Relaxed surfaces of Zr3Te2S4 (P-3m1)

Miller indices refer to the conventional cell with roughly a = 3.8 Å, c = 19.5 Å. A slab's termination, or an adsorbate's site, needn't be the most stable one. Unless it was free, the lattice is the bulk crystal's, which may come from another functional.

A (0001) slab (4 S, 2 Te and 3 Zr atoms), relaxed in r2SCAN:
9
Lattice="3.7758 0 0 -1.8879 3.2699 0 0 0 31.0833" pbc="T T F"
S 1.888 1.09 7.492
Zr 0 0 8.886
S 0 2.18 10.291
Te 1.888 1.09 13.665
Zr 0 0 15.542
Te 0 2.18 17.418
S 1.888 1.09 20.792
Zr 0 0 22.197
S 0 2.18 23.591
